Relaxed structures: Pm-3m Ba3SnO(100) on Fm-3m TiN(100)

4 cells of Ba3SnO(100) on 13 of TiN(100), with [001] along [015]; the film is strained by −0.8% and −0.8% in the plane and +0.7% along its normal. The learned potential PET-MAD placed the film on the substrate, for up to three pairs of terminations. DFT then relaxed up to 6 Å on each side of the interface, with the rest of the substrate held and the rest of the film rigid, and the same atoms of each slab alone.

The interface (36 Ba, 78 N, 12 O, 12 Sn and 78 Ti atoms), relaxed in r2SCAN+rVV10:
216
Lattice="-8.9787 -5.9858 0 5.9858 -8.9787 0 0 0 40.96" pbc="T T F"
N -2.991 -11.972 6.735
N 0.001 -11.972 6.735
N -5.984 -8.979 6.735
N -2.992 -8.979 6.735
N 0.001 -8.979 6.735
N 2.994 -8.979 6.735
N -5.984 -5.986 6.735
N -2.991 -5.986 6.735
N 0.001 -5.986 6.735
N 2.994 -5.986 6.735
N -2.991 -2.993 6.735
N 0.001 -2.993 6.735
N 0.001 0 6.735
Ti -1.496 -13.471 6.917
Ti -4.489 -10.478 6.917
Ti -1.496 -10.478 6.917
Ti 1.497 -10.478 6.917
Ti -7.482 -7.485 6.917
Ti -4.489 -7.485 6.917
Ti -1.496 -7.485 6.917
Ti 1.496 -7.485 6.917
Ti 4.489 -7.485 6.917
Ti -4.489 -4.492 6.917
Ti -1.496 -4.492 6.917
Ti 1.496 -4.492 6.917
Ti -1.496 -1.499 6.917
N -1.497 -13.47 8.898
Ti -2.995 -11.974 8.918
Ti -0.002 -11.974 8.918
N -4.49 -10.477 8.898
N -1.497 -10.477 8.898
N 1.496 -10.477 8.898
Ti -5.988 -8.981 8.918
Ti -2.995 -8.981 8.918
Ti -0.002 -8.981 8.918
Ti 2.991 -8.981 8.918
N -7.482 -7.484 8.898
N -4.49 -7.484 8.898
N -1.497 -7.484 8.898
N 1.496 -7.484 8.898
N 4.489 -7.484 8.898
Ti -5.988 -5.988 8.918
Ti -2.995 -5.988 8.918
Ti -0.002 -5.988 8.918
Ti 2.991 -5.988 8.918
N -4.49 -4.491 8.898
N -1.497 -4.491 8.898
N 1.496 -4.491 8.898
Ti -2.995 -2.995 8.918
Ti -0.002 -2.995 8.918
N -1.497 -1.498 8.898
Ti -0.002 -0.002 8.918
Ti -1.499 -13.468 10.998
N -2.993 -11.973 11.028
N 0 -11.973 11.028
Ti -4.492 -10.475 10.998
Ti -1.499 -10.475 10.998
Ti 1.494 -10.475 10.998
N -5.986 -8.98 11.028
N -2.993 -8.98 11.028
N 0 -8.98 11.028
N 2.992 -8.98 11.028
Ti -7.485 -7.482 10.998
Ti -4.492 -7.482 10.998
Ti -1.499 -7.482 10.998
Ti 1.494 -7.482 10.998
Ti 4.487 -7.482 10.998
N -5.986 -5.987 11.028
N -2.993 -5.987 11.028
N 0 -5.987 11.028
N 2.992 -5.987 11.028
Ti -4.492 -4.49 10.998
Ti -1.499 -4.49 10.998
Ti 1.494 -4.49 10.998
N -2.993 -2.994 11.028
N 0 -2.994 11.028
Ti -1.499 -1.497 10.998
N -0.001 -0.001 11.028
N -1.499 -13.473 13.115
Ti -0.005 -11.978 13.15
N -4.491 -10.478 13.101
N -1.494 -10.479 13.093
N 1.496 -10.476 13.1
Ti -5.993 -8.976 13.149
Ti -2.996 -8.989 13.135
Ti 0.007 -8.981 13.134
N -7.489 -7.482 13.114
N -4.495 -7.487 13.093
N -1.499 -7.483 13.08
N 1.497 -7.478 13.09
N 4.491 -7.483 13.114
Ti -3.005 -5.986 13.134
Ti -0.002 -5.978 13.133
Ti 2.997 -5.988 13.148
N -4.494 -4.49 13.102
N -1.504 -4.487 13.091
N 1.494 -4.487 13.1
Ti -2.993 -2.988 13.148
N -1.498 -1.492 13.113
Ti -2.994 -11.977 13.156
Ti 2.996 -8.978 13.154
Ti -5.993 -5.988 13.156
Ti -0.004 -2.988 13.154
Ti -0.002 0 13.164
N 0.007 -11.976 15.244
Ti -4.479 -10.483 15.218
Ti -1.489 -10.489 15.204
Ti 1.501 -10.464 15.215
N -5.993 -8.988 15.242
N -2.99 -8.983 15.198
N 0.001 -8.974 15.195
N 2.996 -8.969 15.25
Ti -4.505 -7.492 15.204
Ti -1.499 -7.483 15.168
Ti 1.505 -7.472 15.198
N -3 -5.993 15.197
N -0.009 -5.982 15.194
N 2.993 -5.975 15.24
Ti -4.501 -4.504 15.218
Ti -1.51 -4.478 15.199
Ti 1.48 -4.481 15.215
N -3.006 -2.991 15.239
N -0.013 -2.987 15.25
Ti -1.498 -13.476 15.258
N -2.986 -11.977 15.255
N 5.982 -8.978 15.298
Ti -7.494 -7.482 15.256
Ti 4.494 -7.479 15.255
N -5.995 -5.995 15.256
Ti -1.501 -1.489 15.252
Ti -2.957 -8.982 17.149
Ti 0.003 -8.941 17.145
Ti -2.996 -6.024 17.148
Ti -0.04 -5.983 17.143
Ti 0.026 -11.969 17.213
Ti -2.948 -11.924 17.246
Ti -5.989 -9.005 17.209
Ti 2.942 -8.929 17.235
Ti -5.944 -6.039 17.248
Ti 2.983 -5.959 17.208
Ti -3.021 -2.997 17.204
Ti -0.058 -3.039 17.236
Ti 5.977 -8.979 17.299
N -1.46 -10.451 17.409
N -4.468 -7.522 17.41
N -1.497 -7.483 17.387
N 1.468 -7.443 17.4
N -1.538 -4.515 17.401
N -1.475 -13.465 17.471
N -4.467 -10.462 17.457
N 1.483 -10.447 17.457
N -7.486 -7.51 17.47
N 4.479 -7.455 17.471
N -4.479 -4.519 17.457
N 1.461 -4.501 17.456
N -1.529 -1.5 17.469
Ba -0.944 -13.433 20.324
Ba 0.017 -9.8 20.279
Ba -3.883 -9.06 20.276
Ba -7.512 -8.102 20.317
Ba 4.397 -6.859 20.321
Ba 0.764 -5.887 20.282
Ba -3.159 -5.145 20.278
Ba -2.183 -1.52 20.314
O -2.445 -11.245 20.548
O -5.334 -6.586 20.545
O 2.211 -8.358 20.558
O -0.674 -3.702 20.556
Sn -1.566 -7.477 22.917
Sn 1.426 -11.967 22.972
Sn 5.917 -8.973 23.041
Sn 2.925 -4.483 22.972
Ba -2.333 -11.187 23.064
Ba 2.146 -8.243 23.064
Ba -5.277 -6.713 23.063
Ba -0.803 -3.763 23.064
Ba -0.817 -13.462 25.81
O -2.314 -11.217 25.811
Ba 3.672 -10.469 25.81
Ba -0.068 -9.723 25.81
Ba -3.81 -8.973 25.81
O 2.176 -8.224 25.811
O -5.307 -6.728 25.811
Ba 4.422 -6.73 25.81
Ba 0.679 -5.98 25.81
Ba -3.061 -5.234 25.81
O -0.817 -3.735 25.811
Ba 1.429 -2.241 25.81
Sn 1.43 -11.965 28.55
Ba -2.314 -11.217 28.549
Sn 5.92 -8.972 28.55
Ba 2.175 -8.224 28.549
Sn -1.562 -7.475 28.55
Ba -5.307 -6.728 28.549
Sn 2.927 -4.483 28.55
Ba -0.818 -3.735 28.549
Ba -0.812 -13.458 31.273
Ba 3.677 -10.465 31.273
Ba -0.066 -9.722 31.269
Ba -3.805 -8.969 31.273
Ba 4.423 -6.729 31.269
Ba 0.684 -5.976 31.273
Ba -3.059 -5.233 31.269
Ba 1.431 -2.24 31.269
O -2.314 -11.215 31.422
O 2.175 -8.222 31.422
O -5.307 -6.726 31.422
O -0.818 -3.733 31.422
Sn 1.43 -11.964 33.723
Sn 5.92 -8.971 33.723
Sn -1.562 -7.475 33.723
Sn 2.927 -4.482 33.723
Ba -2.318 -11.219 34.191
Ba 2.172 -8.226 34.191
Ba -5.311 -6.73 34.191
Ba -0.821 -3.737 34.191

The strained slab of Pm-3m Ba3SnO(100) alone (36 Ba, 12 O and 12 Sn atoms), relaxed in r2SCAN+rVV10:
60
Lattice="-8.9787 -5.9858 0 5.9858 -8.9787 0 0 0 28" pbc="T T F"
Ba -0.803 -13.452 7.036
Ba 3.633 -10.48 7.038
Ba -0.102 -9.702 7.026
Ba -3.85 -8.983 7.037
Ba 4.43 -6.75 7.022
Ba 0.695 -5.97 7.04
Ba -3.053 -5.253 7.025
Ba 1.394 -2.221 7.023
O -2.327 -11.22 7.249
O -5.32 -6.729 7.25
O 2.161 -8.225 7.25
O -0.831 -3.735 7.25
Sn 1.415 -11.965 9.695
Sn 5.904 -8.972 9.695
Sn -1.578 -7.476 9.695
Sn 2.912 -4.483 9.695
Ba -2.328 -11.217 9.823
Ba 2.163 -8.223 9.824
Ba -5.322 -6.727 9.824
Ba -0.832 -3.733 9.824
Ba -0.83 -13.458 12.56
O -2.326 -11.214 12.561
Ba 3.659 -10.465 12.56
Ba -0.08 -9.72 12.56
Ba -3.823 -8.969 12.56
O 2.163 -8.221 12.561
O -5.319 -6.725 12.561
Ba 4.409 -6.727 12.56
Ba 0.666 -5.976 12.56
Ba -3.073 -5.23 12.56
O -0.83 -3.732 12.561
Ba 1.416 -2.238 12.56
Sn 1.418 -11.961 15.3
Ba -2.327 -11.214 15.299
Sn 5.907 -8.968 15.3
Ba 2.162 -8.221 15.299
Sn -1.575 -7.472 15.3
Ba -5.32 -6.724 15.299
Sn 2.914 -4.479 15.3
Ba -0.831 -3.731 15.299
Ba -0.825 -13.455 18.023
Ba 3.664 -10.462 18.023
Ba -0.079 -9.719 18.019
Ba -3.818 -8.965 18.023
Ba 4.411 -6.726 18.019
Ba 0.671 -5.972 18.023
Ba -3.071 -5.229 18.019
Ba 1.418 -2.236 18.019
O -2.327 -11.211 18.172
O 2.163 -8.218 18.172
O -5.32 -6.722 18.172
O -0.83 -3.729 18.172
Sn 1.418 -11.961 20.473
Sn 5.907 -8.968 20.473
Sn -1.575 -7.471 20.473
Sn 2.914 -4.479 20.473
Ba -2.33 -11.216 20.941
Ba 2.159 -8.223 20.941
Ba -5.323 -6.726 20.941
Ba -0.834 -3.734 20.941

The interface (36 Ba, 78 N, 12 O, 12 Sn and 78 Ti atoms), relaxed in r2SCAN+rVV10:
216
Lattice="-8.9787 -5.9858 0 5.9858 -8.9787 0 0 0 40.32" pbc="T T F"
N -2.991 -11.972 6.581
N 0.001 -11.972 6.581
N -5.984 -8.979 6.581
N -2.992 -8.979 6.581
N 0.001 -8.979 6.581
N 2.994 -8.979 6.581
N -5.984 -5.986 6.581
N -2.991 -5.986 6.581
N 0.001 -5.986 6.581
N 2.994 -5.986 6.581
N -2.991 -2.993 6.581
N 0.001 -2.993 6.581
N 0.001 0 6.581
Ti -1.496 -13.471 6.764
Ti -4.489 -10.478 6.764
Ti -1.496 -10.478 6.764
Ti 1.497 -10.478 6.764
Ti -7.482 -7.485 6.764
Ti -4.489 -7.485 6.764
Ti -1.496 -7.485 6.764
Ti 1.496 -7.485 6.764
Ti 4.489 -7.485 6.764
Ti -4.489 -4.492 6.764
Ti -1.496 -4.492 6.764
Ti 1.496 -4.492 6.764
Ti -1.496 -1.499 6.764
N -1.497 -13.47 8.745
N -4.49 -10.477 8.745
N -1.497 -10.477 8.745
N 1.496 -10.477 8.745
N -7.482 -7.484 8.745
N -4.49 -7.484 8.745
N -1.497 -7.484 8.745
N 1.496 -7.484 8.745
N 4.489 -7.484 8.745
N -4.49 -4.491 8.745
N -1.497 -4.491 8.745
N 1.496 -4.491 8.745
N -1.497 -1.498 8.745
Ti -2.995 -11.974 8.765
Ti -0.002 -11.974 8.765
Ti -5.988 -8.981 8.765
Ti -2.995 -8.981 8.765
Ti -0.002 -8.981 8.765
Ti 2.991 -8.981 8.765
Ti -5.988 -5.988 8.765
Ti -2.995 -5.988 8.765
Ti -0.002 -5.988 8.765
Ti 2.991 -5.988 8.765
Ti -2.995 -2.995 8.765
Ti -0.002 -2.995 8.765
Ti -0.002 -0.002 8.765
Ti -1.499 -13.468 10.845
Ti -4.492 -10.475 10.845
Ti -1.499 -10.475 10.845
Ti 1.494 -10.475 10.845
Ti -7.485 -7.482 10.845
Ti -4.492 -7.482 10.845
Ti -1.499 -7.482 10.845
Ti 1.494 -7.482 10.845
Ti 4.487 -7.482 10.845
Ti -4.492 -4.49 10.845
Ti -1.499 -4.49 10.845
Ti 1.494 -4.49 10.845
Ti -1.499 -1.497 10.845
N -2.993 -11.973 10.874
N 0 -11.973 10.874
N -5.986 -8.98 10.874
N -2.993 -8.98 10.874
N 0 -8.98 10.874
N 2.992 -8.98 10.874
N -5.986 -5.987 10.874
N -2.993 -5.987 10.874
N 0 -5.987 10.874
N 2.992 -5.987 10.874
N -2.993 -2.994 10.874
N 0 -2.994 10.874
N -0.001 -0.001 10.874
N -1.501 -13.468 12.945
N -4.493 -10.474 12.948
N 1.493 -10.476 12.947
N -7.485 -7.48 12.945
N -1.499 -7.482 12.947
N 4.487 -7.485 12.946
N -4.49 -4.488 12.947
N 1.496 -4.491 12.947
N -1.497 -1.496 12.946
Ti -2.997 -11.974 12.997
Ti -0.001 -11.969 12.984
N -1.499 -10.475 12.951
Ti -5.986 -8.98 12.985
Ti -2.994 -8.978 12.993
Ti -0.002 -8.978 12.993
Ti 2.993 -8.98 12.998
N -4.491 -7.482 12.95
N 1.494 -7.482 12.951
Ti -5.991 -5.985 12.996
Ti -2.995 -5.987 12.991
Ti -0.003 -5.986 12.991
Ti 2.989 -5.985 12.988
N -1.499 -4.49 12.951
Ti -2.997 -2.995 12.988
Ti 0 -2.991 12.996
Ti -0.003 -0.001 12.953
Ti -1.515 -13.476 15.059
N -2.998 -11.972 15.069
N -0.008 -11.971 15.111
Ti -4.499 -10.471 15.066
Ti -1.496 -10.475 15.085
Ti 1.491 -10.483 15.065
N -5.988 -8.974 15.111
N -2.997 -8.98 15.106
N 0 -8.98 15.107
N 2.99 -8.981 15.072
Ti -7.492 -7.467 15.059
Ti -4.492 -7.486 15.082
Ti -1.5 -7.481 15.055
Ti 1.496 -7.477 15.087
Ti 4.495 -7.498 15.062
N -5.989 -5.982 15.065
N -2.998 -5.982 15.106
N 0 -5.982 15.107
N 2.991 -5.988 15.11
Ti -4.49 -4.479 15.064
Ti -1.504 -4.487 15.084
Ti 1.503 -4.491 15.063
N -2.993 -2.992 15.111
N 0 -2.992 15.068
Ti -1.485 -1.488 15.063
N -0.003 -0.001 15.112
Ti -3.026 -12.011 17.02
Ti 3.028 -9.012 17.025
Ti -6.024 -5.954 17.011
Ti 0.033 -2.959 17.017
Ti -0.027 -8.978 17.12
Ti -2.998 -8.947 17.119
N -1.499 -7.48 17.114
Ti -2.969 -5.985 17.123
Ti -0.006 -6.006 17.124
N -1.503 -13.46 17.194
Ti 0.037 -11.969 17.161
N -4.465 -10.481 17.184
N 1.498 -10.45 17.174
Ti -5.986 -9.02 17.162
N -7.476 -7.476 17.202
N 4.477 -7.485 17.196
Ti 2.99 -5.936 17.151
N -4.501 -4.515 17.183
N 1.47 -4.482 17.174
Ti -3.047 -2.993 17.152
N -1.493 -1.507 17.205
N -1.51 -10.484 17.267
N -4.505 -7.47 17.262
N 1.504 -7.49 17.269
N -1.49 -4.475 17.265
Ti 5.982 -8.978 17.367
Ba -2.186 -11.118 20.029
Ba 2.169 -8.045 20.036
Ba -5.25 -6.776 20.019
Ba -0.914 -3.697 20.024
Sn -1.546 -7.411 20.221
Sn 1.449 -11.904 20.267
Sn -6.028 -10.403 20.271
Sn 5.938 -8.91 20.352
Ba -0.781 -13.411 22.782
Ba -4.519 -12.634 22.783
O -2.247 -11.137 22.82
Ba 3.672 -10.387 22.781
Ba -0.032 -9.638 22.819
Ba -3.781 -8.924 22.828
O 2.182 -8.108 22.824
O -5.275 -6.707 22.814
Ba 0.69 -5.886 22.821
Ba -3.063 -5.177 22.828
O -0.847 -3.679 22.818
Ba 1.429 -2.184 22.782
Sn -3.042 -14.888 25.551
Sn 1.448 -11.896 25.551
Ba -2.297 -11.148 25.55
Sn -6.034 -10.399 25.551
Ba 2.192 -8.155 25.55
Sn -1.545 -7.406 25.551
Ba -5.29 -6.658 25.55
Ba -0.8 -3.665 25.55
Ba -0.8 -13.392 28.288
O -2.296 -11.148 28.289
Ba 3.69 -10.4 28.288
Ba -0.05 -9.654 28.288
Ba -3.793 -8.903 28.288
O 2.193 -8.155 28.289
O -5.289 -6.659 28.289
Ba 4.439 -6.661 28.288
Ba 0.697 -5.91 28.288
Ba -3.043 -5.165 28.288
O -0.8 -3.666 28.289
Ba 1.446 -2.172 28.288
Ba -2.302 -11.153 31.027
Ba 2.187 -8.16 31.027
Ba -5.295 -6.663 31.027
Ba -0.806 -3.67 31.027
Sn 1.447 -11.898 31.208
Sn 5.936 -8.905 31.208
Sn -1.546 -7.409 31.208
Sn 2.943 -4.416 31.208
O -2.295 -11.153 33.59
O 2.195 -8.161 33.59
O -5.288 -6.664 33.59
O -0.798 -3.671 33.59
Ba -0.802 -13.397 33.773
Ba 3.688 -10.405 33.773
Ba -0.055 -9.663 33.778
Ba -3.795 -8.908 33.773
Ba 4.434 -6.67 33.778
Ba 0.695 -5.915 33.773
Ba -3.048 -5.174 33.778
Ba 1.441 -2.181 33.778

The strained slab of Pm-3m Ba3SnO(100) alone (36 Ba, 12 O and 12 Sn atoms), relaxed in r2SCAN+rVV10:
60
Lattice="-8.9787 -5.9858 0 5.9858 -8.9787 0 0 0 28" pbc="T T F"
Ba -2.312 -11.115 7.115
Ba 2.178 -8.121 7.114
Ba -5.305 -6.625 7.113
Ba -0.815 -3.633 7.113
Sn -3.059 -14.856 7.625
Sn 1.431 -11.863 7.625
Sn -6.053 -10.366 7.625
Sn -1.563 -7.372 7.625
O -2.312 -11.115 9.906
O 2.178 -8.122 9.908
O -5.305 -6.626 9.91
O -0.815 -3.633 9.911
Ba -0.814 -13.36 9.968
Ba -4.556 -12.611 9.968
Ba 3.675 -10.366 9.967
Ba -0.066 -9.619 9.967
Ba -3.807 -8.868 9.968
Ba -7.549 -8.123 9.969
Ba 0.683 -5.877 9.969
Ba -3.058 -5.128 9.969
Sn -3.057 -14.855 12.72
Sn 1.432 -11.862 12.72
Ba -2.312 -11.114 12.719
Sn -6.05 -10.366 12.72
Ba 2.177 -8.121 12.719
Sn -1.56 -7.373 12.72
Ba -5.305 -6.625 12.719
Ba -0.816 -3.632 12.719
Ba -0.815 -13.359 15.457
Ba -4.555 -12.613 15.457
O -2.312 -11.114 15.458
Ba 3.674 -10.366 15.457
Ba -0.066 -9.62 15.457
Ba -3.808 -8.87 15.457
Ba -7.548 -8.124 15.457
O 2.178 -8.122 15.458
O -5.305 -6.625 15.458
Ba 0.681 -5.877 15.457
Ba -3.059 -5.131 15.457
O -0.815 -3.632 15.458
Ba -2.318 -11.119 18.196
Ba 2.172 -8.126 18.196
Ba -5.311 -6.63 18.196
Ba -0.821 -3.637 18.196
Sn -3.058 -14.857 18.377
Sn 1.431 -11.864 18.377
Sn -6.051 -10.368 18.377
Sn -1.562 -7.375 18.377
O -2.31 -11.12 20.759
O 2.179 -8.127 20.759
O -5.303 -6.63 20.759
O -0.814 -3.638 20.759
Ba -0.817 -13.364 20.942
Ba 3.672 -10.371 20.942
Ba -0.07 -9.629 20.947
Ba -3.81 -8.875 20.942
Ba 4.419 -6.636 20.947
Ba 0.679 -5.882 20.942
Ba -3.063 -5.14 20.947
Ba 1.426 -2.147 20.947
